Relaxed crystal structures

Li3N (Pm-3m), relaxed in r2SCAN:
{"group": "Pm-3m", "cell": {"a": 3.862}, "sites": [["Li", "3c", 0, 0.5, 0.5], ["N", "1b", 0.5, 0.5, 0.5]]}

ScGa3N4 (Pm-3m), relaxed in r2SCAN:
{"group": "Pm-3m", "cell": {"a": 4.307}, "sites": [["Sc", "1a", 0, 0, 0], ["Ga", "3c", 0, 0.5, 0.5], ["N", "3d", 0.5, 0, 0], ["N", "1b", 0.5, 0.5, 0.5]]}
